Relaxed surfaces of Y4Ge3 (I-43d)

Miller indices refer to the conventional cell with roughly a = 8.9 Å. A slab's termination, or an adsorbate's site, needn't be the most stable one. Unless it was free, the lattice is the bulk crystal's, which may come from another functional.

A (211) slab with H2O added as an adsorbate (Ge12H2OY16), relaxed in r2SCAN with the first 14 atoms held:
31
Lattice="7.6619 0 0 0 12.5118 0 0 0 22.1228" pbc="T T F"
Y 2.406 1.888 6.586
Y 6.237 4.368 6.586
Y 7.487 9.251 7.074
Y 3.656 9.517 7.074
Ge 5.551 7.118 7.152
Ge 1.72 11.649 7.152
Ge 4.609 2.555 8.046
Ge 0.778 3.701 8.046
Y 7.223 0.766 8.27
Y 3.392 5.49 8.27
Ge 1.915 7.82 8.674
Ge 5.746 10.948 8.674
Y 3.5 0 9.611
Y 7.331 6.256 9.611
Y 4.818 8.573 10.087
Y 0.985 10.221 10.054
Y 2.344 3.135 10.715
Y 6.157 3.095 10.731
Ge 0.598 0.679 10.849
Ge 4.422 5.599 10.902
Y 2.098 7.224 11.817
Ge 7.142 8.635 11.864
Ge 3.302 10.136 11.864
Y 5.949 11.606 11.918
Ge 4.33 1.442 12.116
Ge 0.541 4.811 12.078
Y 6.118 6.318 12.957
Y 2.163 12.393 12.968
H 0.127 10.256 13.405
O 0.047 11.164 13.867
H 7.366 10.971 14.749

A (211) slab with H2O added as an adsorbate (Ge12H2OY16), relaxed in r2SCAN with the first 14 atoms held:
31
Lattice="7.6619 0 0 0 12.5118 0 0 0 22.1228" pbc="T T F"
Y 2.406 1.888 6.586
Y 6.237 4.368 6.586
Y 7.487 9.251 7.074
Y 3.656 9.517 7.074
Ge 5.551 7.118 7.152
Ge 1.72 11.649 7.152
Ge 4.609 2.555 8.046
Ge 0.778 3.701 8.046
Y 7.223 0.766 8.27
Y 3.392 5.49 8.27
Ge 1.915 7.82 8.674
Ge 5.746 10.948 8.674
Y 3.5 0 9.611
Y 7.331 6.256 9.611
Y 4.835 8.551 10.087
Y 0.973 10.209 10.084
Y 2.354 3.134 10.677
Y 6.191 3.11 10.683
Ge 0.592 0.664 10.899
Ge 4.434 5.607 10.869
Y 2.075 7.253 11.818
Ge 3.308 10.137 11.846
Y 5.923 11.537 11.834
Ge 7.119 8.649 11.902
Ge 4.383 1.476 12.106
Ge 0.58 4.8 12.064
Y 6.106 6.24 13.002
Y 2.29 12.434 12.954
H 3.91 4.646 13.75
H 5.056 3.72 14.066
O 4.746 4.628 14.253

A (211) slab with H2O added as an adsorbate (Ge12H2OY16), relaxed in r2SCAN with the first 14 atoms held:
31
Lattice="7.6619 0 0 0 12.5118 0 0 0 22.1228" pbc="T T F"
Y 6.171 6.302 6.693
Y 2.34 12.466 6.693
Ge 4.397 1.465 7.653
Ge 0.566 4.791 7.653
Y 2.115 7.198 7.836
Ge 7.118 8.634 7.811
Ge 3.287 10.134 7.811
Y 5.946 11.57 7.836
Ge 0.638 0.782 8.691
Ge 4.469 5.474 8.691
Y 2.27 3.128 9.143
Y 6.101 3.128 9.143
Y 4.777 8.573 9.611
Y 0.946 10.195 9.611
Y 3.508 0.006 10.152
Y 7.348 6.248 10.16
Ge 1.905 7.919 11.034
Ge 5.735 10.852 11.017
Y 7.207 0.728 11.353
Y 3.383 5.527 11.357
Ge 4.581 2.533 11.573
Ge 0.765 3.713 11.59
Ge 5.547 7.126 12.525
Ge 1.715 11.667 12.531
Y 7.507 9.282 12.623
Y 3.672 9.522 12.627
Y 2.387 1.919 13.066
Y 6.221 4.306 13.108
H 6.265 6.265 14.797
O 6.554 5.409 15.224
H 7.465 5.567 15.499
